Relaxed surfaces of Sr2VIrO6 (I4/m)

Miller indices refer to the conventional cell with roughly a = 5.5 Å, c = 7.8 Å. A slab's termination, or an adsorbate's site, needn't be the most stable one. Unless it was free, the lattice is the bulk crystal's, which may come from another functional.

A (121) slab (5 Ir, 30 O, 10 Sr and 5 V atoms), relaxed in r2SCAN+U with the first 17 atoms held:
50
Lattice="5.5025 0 0 2.6611 9.1153 0 0 0 27.0603" pbc="T T F"
V 5.502 3.285 11.788
O 1.347 2.079 12.353
Sr 5.472 6.598 12.371
O 2.559 6.477 12.501
O 4.189 2.18 12.56
Ir 2.781 0.794 12.955
O 5.664 4.227 13.41
O 4.035 8.524 13.351
Sr 2.751 4.107 13.539
O 6.877 8.625 13.558
V 2.721 7.419 14.123
Sr 5.533 1.616 14.707
O 4.068 6.212 14.689
O 2.619 1.496 14.837
O 6.91 6.314 14.896
Ir 5.502 4.928 15.291
O 4.095 3.542 15.686
Sr 2.827 7.153 7.812
O 1.206 2.92 7.94
O 5.671 7.061 7.859
O 4.206 9.083 8.187
Ir 0.416 1.397 8.512
O 3.017 4.972 8.778
O 4.412 0.001 8.853
Sr 5.586 4.846 8.937
V 5.657 8.104 9.28
O 5.198 2.385 10.048
Sr 2.798 2.532 9.998
O 4.086 7.195 10.107
O 6.75 6.903 10.189
Ir 2.795 5.726 10.612
O 2.854 0.132 10.992
O 1.396 4.32 11.06
O 4.253 4.509 11.207
Sr 2.674 9.032 11.265
Sr 5.495 8.35 15.795
O 2.952 8.415 15.766
O 1.381 3.613 15.985
V 2.816 2.364 16.66
Sr 2.763 5.638 16.905
O 4.243 1.255 17.041
O 5.351 5.571 17.191
O 1.531 1.255 17.329
Ir 2.76 8.989 17.703
O 2.971 3.403 18.055
O 6.826 7.673 18.14
Sr 5.546 3.249 18.167
O 3.998 7.598 18.447
V 5.474 6.679 18.577
O 5.64 5.589 19.795

A (001) slab (3 Ir, 18 O, 6 Sr and 3 V atoms), relaxed in r2SCAN+U with the first 10 atoms held:
30
Lattice="5.4724 0 0 0 5.4724 0 0 0 25.2415" pbc="T T F"
Ir 0 0 11.612
O 3.894 1.252 11.612
O 1.252 1.578 11.612
V 2.736 2.736 11.612
O 4.22 3.894 11.612
O 1.578 4.22 11.612
O 2.736 2.736 13.507
O 0 0 13.629
Sr 2.736 0 13.568
Sr 0 2.736 13.568
O 1.315 1.3 7.69
O 4.172 1.315 7.69
Ir 2.736 2.736 7.671
O 1.3 4.157 7.69
O 4.157 4.172 7.69
V 0 0 7.844
Sr 2.736 0 9.508
Sr 0 2.736 9.508
O 0 0 9.619
O 2.736 2.736 9.636
V 0 0 15.601
O 1.419 1.227 15.572
O 4.245 1.419 15.572
Ir 2.736 2.736 15.584
O 1.227 4.054 15.572
O 4.054 4.245 15.572
Sr 2.736 0 17.332
Sr 0 2.736 17.332
O 0 0 17.476
O 2.736 2.736 17.63

A (103) slab (5 Ir, 30 O, 10 Sr and 5 V atoms), relaxed in r2SCAN+U with the first 16 atoms held:
50
Lattice="5.4724 0 0 -2.7362 9.0931 0 0 0 27.0814" pbc="T T F"
Ir 0 1.683 11.73
O 1.578 0.553 12.269
Sr 0 4.995 12.318
O 2.736 4.968 12.263
O 4.22 0.259 12.409
V 0 8.306 12.907
O -1.484 7.261 13.405
Sr 2.736 2.525 13.496
O 1.158 6.966 13.545
O 0 2.551 13.551
Ir 2.736 5.836 14.084
O 2.736 0.028 14.617
O -1.158 4.706 14.623
Sr 0 0.055 14.673
O 1.484 4.412 14.763
V 0 3.366 15.261
O 0.151 1.021 7.27
V 2.708 8.946 8.422
O 1.172 8.129 8.507
Sr 0.027 3.264 8.795
O -1.48 7.842 8.755
O 2.799 3.176 8.894
Ir 0.04 6.654 9.275
O 1.569 5.425 9.765
O -0.048 0.871 9.885
O -1.208 5.181 9.968
Sr 2.737 0.889 10.09
V 2.757 4.163 10.332
O 1.219 3.107 10.987
O 3.893 2.82 11.223
Sr 2.742 7.301 11.22
O 0.005 7.441 11.151
O 4.045 2.342 15.843
Sr 0.006 6.721 15.871
O 2.74 6.652 15.937
O 1.18 2.128 15.956
Ir 2.724 0.949 16.456
O -0.024 4.416 16.969
O -1.311 8.64 17.03
O 1.476 8.795 16.95
Sr 2.721 4.238 17.067
V 2.748 7.436 17.759
Sr -0.02 1.637 18.169
O -1.392 6.3 18.248
O 1.292 6.394 18.171
O 2.733 1.713 18.301
Ir 0.003 4.858 18.909
Sr 0.013 8.362 19.124
O 2.726 8.422 19.217
O 0.035 3.535 20.026

A (211) slab (10 Ir, 60 O, 20 Sr and 10 V atoms), relaxed in r2SCAN+U with the first 34 atoms held:
100
Lattice="5.5025 0 0 0.1804 18.2307 0 0 0 27.0969" pbc="T T F"
Ir 2.841 7.473 11.788
Ir 0.18 16.588 11.788
Sr 2.811 4.16 12.371
O 5.401 4.337 12.381
O 4.276 8.757 12.39
Sr 0.15 13.276 12.371
O 2.74 13.452 12.381
O 1.615 17.873 12.39
O 1.434 8.663 12.6
O 4.276 17.778 12.6
V 2.781 0.848 12.955
V 0.12 9.964 12.955
O 1.467 2.149 13.311
O 4.309 11.264 13.311
O 4.128 2.055 13.521
O 3.003 6.475 13.53
Sr 0.09 6.651 13.539
O 1.467 11.17 13.521
O 0.342 15.59 13.53
Sr 2.932 15.767 13.539
Ir 0.06 3.339 14.123
Ir 2.902 12.454 14.123
Sr 0.03 0.027 14.707
O 2.619 0.203 14.717
O 1.494 4.624 14.725
Sr 2.871 9.142 14.707
O 5.461 9.319 14.717
O 4.336 13.739 14.725
O 4.155 4.53 14.936
O 1.494 13.645 14.936
V 2.841 5.83 15.291
V 0.18 14.945 15.291
O 1.527 7.131 15.646
O 4.369 16.246 15.646
O 3.013 8.102 7.438
O 0.302 17.167 7.437
O 2.684 3.707 7.699
Sr 0.128 3.443 7.798
O 5.537 12.613 7.761
O 4.136 1.267 8.398
V 5.499 0.185 8.508
V 2.81 9.358 8.503
O 1.296 10.195 8.513
Sr 0.191 14.794 8.626
O 1.368 1.255 8.677
O 0.193 5.701 8.84
Sr 2.822 5.862 8.778
O 4.151 10.391 8.852
O 3.095 14.914 8.897
Ir 2.81 2.535 9.325
Ir 0.135 11.638 9.334
O 4.275 3.754 9.988
O 2.663 8.469 10.036
O 1.638 12.849 9.981
Sr 5.581 8.353 10.131
O 5.536 17.643 10.072
O 1.411 3.714 10.194
O 4.356 12.916 10.249
Sr 2.919 17.364 10.204
V 2.912 14.127 10.386
V 0.073 5.059 10.516
O 4.228 6.284 10.936
O 1.494 15.368 10.863
O 1.387 6.228 11.145
O 2.939 1.472 11.159
O 0.263 10.623 11.188
O 4.152 15.392 11.247
Sr 0.023 1.815 11.326
Sr 2.889 10.993 11.261
Sr 0.153 11.628 15.692
Sr 2.796 2.599 15.872
O 4.216 6.992 15.917
O 3.044 11.475 15.939
O 1.52 16.136 15.939
O 0.228 2.495 16.069
Ir 0.131 8.312 16.538
Ir 2.975 17.406 16.519
O 2.621 5.151 16.912
O 4.201 0.477 17.006
Sr 0.151 5.062 17.019
Sr 3.084 14.237 17.009
O 1.47 9.716 17.121
O 5.491 14.202 17.115
O 1.326 0.294 17.36
O 3.99 9.226 17.523
V 5.513 1.439 17.552
V 2.983 10.825 17.608
O 4.563 11.662 18.078
Sr 3.042 7.014 18.232
O 3.214 16.4 18.171
O 0.417 7.386 18.326
O 2.226 2.758 18.362
Ir 0.74 12.778 18.429
Sr 0.586 16.239 18.413
Ir 3.905 3.081 18.893
O 4.286 4.832 19.141
O 1.999 11.312 19.095
O 1.803 14.134 19.07
Sr 0.212 9.72 19.188
O 5.088 1.696 19.3

A (110) slab (3 Ir, 18 O, 6 Sr and 3 V atoms), relaxed in r2SCAN+U with the first 10 atoms held:
30
Lattice="5.5025 0 0 -0.0601 5.5022 0 0 0 25.3705" pbc="T T F"
O 1.314 1.328 11.57
V 0 0 11.8
O 4.155 1.332 11.8
Ir 2.721 2.751 11.8
O 1.287 4.17 11.8
O 4.128 4.174 12.03
Sr 2.751 0 13.735
O 0.162 0.164 13.668
Sr -0.03 2.751 13.735
O 2.559 2.587 13.801
O 4.014 4.058 7.745
Ir 0.001 0.001 7.912
O 4.051 1.434 7.935
O 1.39 4.066 7.935
O 1.417 1.432 8.048
V 2.772 2.802 8.061
Sr 2.738 0.022 9.728
Sr -0.008 2.738 9.728
O 2.884 2.916 9.824
O 5.233 5.29 9.856
O 4.025 4.069 15.558
O 4.056 1.405 15.721
V 2.694 2.724 15.748
O 1.361 4.071 15.721
Ir 5.436 5.496 15.729
O 1.394 1.41 15.891
Sr 5.419 2.785 17.456
Sr 2.726 5.449 17.456
O 2.812 2.843 17.603
O 5.342 5.4 17.769

A (103) slab (20 Ir, 120 O, 40 Sr and 20 V atoms), relaxed in r2SCAN+U with the first 64 atoms held:
200
Lattice="5.4724 0 0 0 36.3723 0 0 0 27.3173" pbc="T T F"
Ir 0 1.683 11.875
Ir 2.736 10.776 11.875
Ir 0 19.869 11.875
Ir 2.736 28.962 11.875
O 1.578 0.553 12.414
O 2.736 4.968 12.409
O 4.314 9.646 12.414
O 0 14.061 12.409
O 1.578 18.739 12.414
O 2.736 23.154 12.409
O 4.314 27.832 12.414
O 0 32.247 12.409
Sr 0 4.995 12.464
Sr 2.736 14.088 12.464
Sr 0 23.181 12.464
Sr 2.736 32.274 12.464
O 4.22 0.259 12.554
O 1.484 9.352 12.554
O 4.22 18.445 12.554
O 1.484 27.538 12.554
V 0 8.306 13.053
V 2.736 17.399 13.053
V 0 26.492 13.053
V 2.736 35.585 13.053
Sr 2.736 2.525 13.641
O 3.988 7.261 13.551
Sr 0 11.618 13.641
O 1.252 16.354 13.551
Sr 2.736 20.711 13.641
O 3.988 25.447 13.551
Sr 0 29.804 13.641
O 1.252 34.54 13.551
O 0 2.551 13.697
O 1.158 6.966 13.691
O 2.736 11.644 13.697
O 3.894 16.06 13.691
O 0 20.737 13.697
O 1.158 25.153 13.691
O 2.736 29.83 13.697
O 3.894 34.246 13.691
Ir 2.736 5.836 14.23
Ir 0 14.929 14.23
Ir 2.736 24.022 14.23
Ir 0 33.115 14.23
O 2.736 0.028 14.763
Sr 0 0.055 14.818
O 4.314 4.706 14.769
O 0 9.121 14.763
Sr 2.736 9.148 14.818
O 1.578 13.799 14.769
Sr 0 18.241 14.818
O 2.736 18.214 14.763
O 4.314 22.892 14.769
O 0 27.307 14.763
Sr 2.736 27.334 14.818
O 1.578 31.985 14.769
O 1.484 4.412 14.909
O 4.22 13.505 14.909
O 1.484 22.598 14.909
O 4.22 31.691 14.909
V 0 3.366 15.407
V 2.736 12.459 15.407
V 0 21.552 15.407
V 2.736 30.645 15.407
O 0.151 1.014 7.419
O 2.814 10.127 7.402
O 0.076 19.233 7.399
O 2.885 28.275 7.395
O 0.025 5.426 7.743
O 2.761 14.53 7.735
Sr 2.74 5.585 7.865
Sr 5.47 14.699 7.862
V 2.664 8.941 8.542
V 5.406 18.041 8.533
V 5.452 36.185 8.547
O 1.168 8.053 8.578
O 3.918 17.138 8.577
O 1.157 26.316 8.647
V 2.699 27.133 8.567
O 3.927 35.361 8.611
O 3.909 7.736 8.737
O 1.181 16.835 8.732
O 1.276 35.091 8.845
Sr 0.011 3.256 8.867
Sr 2.738 12.396 8.884
O 3.98 26.02 8.903
Sr 2.777 30.573 8.903
O 2.737 3.35 8.978
O 0.005 12.452 8.974
Sr 0.009 21.432 8.961
O 2.774 21.351 8.994
O 0.075 30.442 9.001
Ir 5.464 6.581 9.388
Ir 2.73 15.681 9.388
Ir 0.03 24.841 9.42
Ir 2.784 33.88 9.364
O 1.561 23.599 9.894
O 4.312 32.678 9.895
O 5.424 0.797 10.049
O 1.592 5.555 10.045
O 4.32 14.64 10.049
O 5.45 18.97 10.035
O 2.683 28.146 10.017
O 2.71 9.86 10.054
O 4.261 23.351 10.094
O 1.521 32.451 10.104
Sr 2.73 0.789 10.196
O 4.219 5.214 10.182
Sr 5.456 9.924 10.233
O 1.478 14.317 10.18
Sr 5.466 28.186 10.232
Sr 2.734 19.032 10.265
V 2.742 22.306 10.443
V 0.032 31.43 10.434
V 2.745 4.1 10.661
V 0.004 13.213 10.66
O 1.248 3.1 11.147
O 3.989 12.189 11.145
O 1.238 21.285 11.119
O 3.951 30.373 11.105
O 3.889 2.794 11.314
O 5.455 7.569 11.276
O 1.156 11.891 11.308
O 2.721 16.649 11.283
O 3.896 21.001 11.306
O 0.01 25.594 11.252
Sr 0.009 34.563 11.349
O 2.728 34.795 11.337
Sr 2.739 7.351 11.407
Sr 0.001 16.462 11.411
Sr 2.738 25.472 11.36
O 1.153 30.09 11.355
O 1.33 11.353 15.881
O 4.014 20.485 15.922
O 1.246 29.597 15.936
O 1.151 2.061 16.042
O 4.018 2.333 15.95
Sr 0.02 6.704 16.026
O 2.792 6.681 16.04
Sr 2.723 15.834 15.963
O 1.172 20.201 15.975
Sr 0.023 24.771 16.009
O 3.876 29.22 15.965
Sr 2.732 33.924 15.952
O 3.964 11.214 16.089
O 5.345 15.7 16.136
O 2.65 24.809 16.247
O 5.466 33.952 16.166
Ir 0.039 10.009 16.586
Ir 2.725 19.114 16.58
Ir 2.705 0.983 16.659
Ir 5.458 28.232 16.654
O 0.067 22.284 17.026
O 2.85 31.375 17.007
O 1.524 8.76 17.051
O 1.409 17.75 17.102
O 0.002 4.308 17.175
Sr 2.755 4.29 17.226
O 4.19 8.654 17.224
Sr 0.032 13.225 17.21
O 2.452 13.222 17.2
O 4.215 17.91 17.217
Sr 2.683 22.313 17.23
O 4.175 26.846 17.221
Sr 5.433 31.504 17.237
O 1.329 36.008 17.227
O 4.254 36.25 17.347
O 1.56 27.142 17.375
V 2.805 25.945 17.694
V 5.41 34.955 17.688
V 2.788 7.484 17.886
V 0.133 16.779 17.97
Sr 5.354 20.092 18.233
O 2.658 2.045 18.321
O 4.11 6.311 18.348
O 1.315 6.391 18.254
Sr 2.822 10.773 18.306
O 5.352 29.31 18.308
O 3.798 33.851 18.304
Sr 0.079 1.858 18.42
O 0.168 10.714 18.429
O 1.403 15.563 18.379
O 2.683 20.016 18.401
Sr 2.539 29.405 18.401
O 0.65 24.696 18.485
Ir 3.064 14.304 18.711
O 4.037 15.867 18.964
Ir 2.077 33.508 18.983
Ir 0.043 4.936 19.094
Ir 4.461 24.366 19.083
Sr 0.081 8.338 19.285
O 3.936 12.843 19.301
O 1.627 31.817 19.34
O 2.718 8.411 19.37
O 0.207 17.812 19.399
Sr 2.711 17.786 19.411
O 3.993 22.681 19.4
O 0.731 34.693 19.373
O 3.237 25.724 19.457
O 0.1 3.696 20.297

A (103) slab (20 Ir, 120 O, 40 Sr and 20 V atoms), relaxed in r2SCAN+U with the first 64 atoms held:
200
Lattice="5.4724 0 0 0 36.3723 0 0 0 27.3173" pbc="T T F"
Ir 0 1.683 11.875
Ir 2.736 10.776 11.875
Ir 0 19.869 11.875
Ir 2.736 28.962 11.875
O 1.578 0.553 12.414
O 2.736 4.968 12.409
O 4.314 9.646 12.414
O 0 14.061 12.409
O 1.578 18.739 12.414
O 2.736 23.154 12.409
O 4.314 27.832 12.414
O 0 32.247 12.409
Sr 0 4.995 12.464
Sr 2.736 14.088 12.464
Sr 0 23.181 12.464
Sr 2.736 32.274 12.464
O 4.22 0.259 12.554
O 1.484 9.352 12.554
O 4.22 18.445 12.554
O 1.484 27.538 12.554
V 0 8.306 13.053
V 2.736 17.399 13.053
V 0 26.492 13.053
V 2.736 35.585 13.053
Sr 2.736 2.525 13.641
O 3.988 7.261 13.551
Sr 0 11.618 13.641
O 1.252 16.354 13.551
Sr 2.736 20.711 13.641
O 3.988 25.447 13.551
Sr 0 29.804 13.641
O 1.252 34.54 13.551
O 0 2.551 13.697
O 1.158 6.966 13.691
O 2.736 11.644 13.697
O 3.894 16.06 13.691
O 0 20.737 13.697
O 1.158 25.153 13.691
O 2.736 29.83 13.697
O 3.894 34.246 13.691
Ir 2.736 5.836 14.23
Ir 0 14.929 14.23
Ir 2.736 24.022 14.23
Ir 0 33.115 14.23
O 2.736 0.028 14.763
Sr 0 0.055 14.818
O 4.314 4.706 14.769
O 0 9.121 14.763
Sr 2.736 9.148 14.818
O 1.578 13.799 14.769
Sr 0 18.241 14.818
O 2.736 18.214 14.763
O 4.314 22.892 14.769
O 0 27.307 14.763
Sr 2.736 27.334 14.818
O 1.578 31.985 14.769
O 1.484 4.412 14.909
O 4.22 13.505 14.909
O 1.484 22.598 14.909
O 4.22 31.691 14.909
V 0 3.366 15.407
V 2.736 12.459 15.407
V 0 21.552 15.407
V 2.736 30.645 15.407
O 0.122 0.96 7.422
O 2.812 10.115 7.403
O 0.082 19.222 7.398
O 2.899 28.251 7.39
O 2.762 14.529 7.737
O 0.023 5.404 7.751
Sr 2.736 5.575 7.863
Sr 5.468 14.703 7.859
V 2.661 8.931 8.545
V 5.406 18.04 8.538
V 0.009 36.104 8.531
O 1.165 8.045 8.585
O 3.917 17.136 8.58
O 1.17 26.289 8.639
V 2.708 27.11 8.563
O 4.011 35.19 8.617
O 3.905 7.725 8.741
O 1.178 16.829 8.74
Sr 2.804 30.537 8.807
O 1.337 35.021 8.777
Sr 0.005 3.211 8.859
Sr 2.737 12.39 8.879
Sr 0.021 21.449 8.939
O 3.989 26.003 8.903
O 2.725 3.34 8.962
O 0.004 12.451 8.971
O 2.792 21.343 8.991
O 0.084 30.364 8.976
Ir 2.792 33.731 9.221
Ir 5.461 6.565 9.39
Ir 2.73 15.678 9.392
Ir 0.039 24.82 9.412
O 4.281 32.598 9.83
O 1.573 23.588 9.888
O 1.599 5.552 10.04
O 4.323 14.639 10.047
O 5.448 18.971 10.037
O 2.683 28.128 10.017
O 1.482 32.439 10
O 5.45 0.72 10.061
O 2.71 9.858 10.055
O 4.261 23.343 10.101
Sr 2.748 0.688 10.204
O 4.221 5.19 10.178
Sr 5.456 9.913 10.232
O 1.48 14.31 10.18
Sr 0.002 28.149 10.224
Sr 2.733 19.046 10.264
V 2.753 22.313 10.431
V 0.041 31.386 10.386
V 2.74 4.065 10.642
V 0.005 13.21 10.654
O 1.243 3.102 11.14
O 3.987 12.189 11.142
O 1.228 21.282 11.107
O 3.956 30.348 11.101
O 3.877 2.771 11.294
O 5.454 7.563 11.278
O 1.153 11.886 11.307
O 2.721 16.645 11.286
O 3.887 20.992 11.324
O 0.013 25.612 11.287
Sr 5.471 34.547 11.341
Sr 2.739 7.331 11.401
Sr 0.001 16.464 11.41
Sr 2.74 25.473 11.357
O 1.165 30.09 11.357
O 2.721 34.844 11.44
O 1.332 11.349 15.884
O 4.016 20.481 15.927
O 1.242 29.594 15.937
Sr 2.73 33.935 15.936
O 1.151 2.063 16.044
O 4.016 2.333 15.952
Sr 0.021 6.701 16.023
O 2.792 6.678 16.047
Sr 2.721 15.833 15.96
O 1.175 20.2 15.976
Sr 0.022 24.772 16.001
O 3.875 29.217 15.969
O 3.967 11.215 16.089
O 5.346 15.697 16.14
O 5.462 33.954 16.17
O 2.65 24.809 16.25
Ir 0.04 10.008 16.585
Ir 2.724 19.111 16.58
Ir 2.705 0.985 16.653
Ir 5.455 28.229 16.654
O 1.521 8.757 17.047
O 0.067 22.282 17.028
O 2.848 31.37 17.011
O 1.403 17.752 17.097
O 0 4.307 17.178
Sr 2.755 4.282 17.226
O 4.191 8.655 17.217
Sr 0.031 13.222 17.211
O 2.454 13.222 17.199
O 4.207 17.901 17.216
Sr 2.684 22.311 17.226
O 4.172 26.844 17.222
Sr 5.433 31.503 17.228
O 1.332 36.008 17.226
O 4.255 36.253 17.344
O 1.558 27.141 17.373
V 2.801 25.941 17.693
V 5.411 34.961 17.681
V 2.788 7.475 17.883
V 0.131 16.775 17.967
Sr 5.355 20.09 18.231
O 2.654 2.042 18.324
O 4.113 6.311 18.35
O 1.317 6.388 18.257
Sr 2.823 10.772 18.306
O 5.35 29.306 18.307
O 3.787 33.857 18.303
Sr 0.083 1.859 18.423
O 0.172 10.711 18.429
O 1.407 15.566 18.377
O 2.683 20.011 18.401
Sr 2.547 29.396 18.393
O 0.649 24.7 18.486
Ir 3.065 14.307 18.71
O 4.043 15.861 18.974
Ir 2.076 33.504 18.985
Ir 0.043 4.938 19.097
Ir 4.462 24.364 19.084
Sr 0.082 8.338 19.283
O 3.937 12.84 19.291
O 1.622 31.818 19.346
O 2.72 8.412 19.363
O 0.206 17.813 19.394
Sr 2.709 17.78 19.409
O 3.99 22.681 19.402
O 0.731 34.693 19.369
O 3.234 25.717 19.456
O 0.1 3.698 20.3
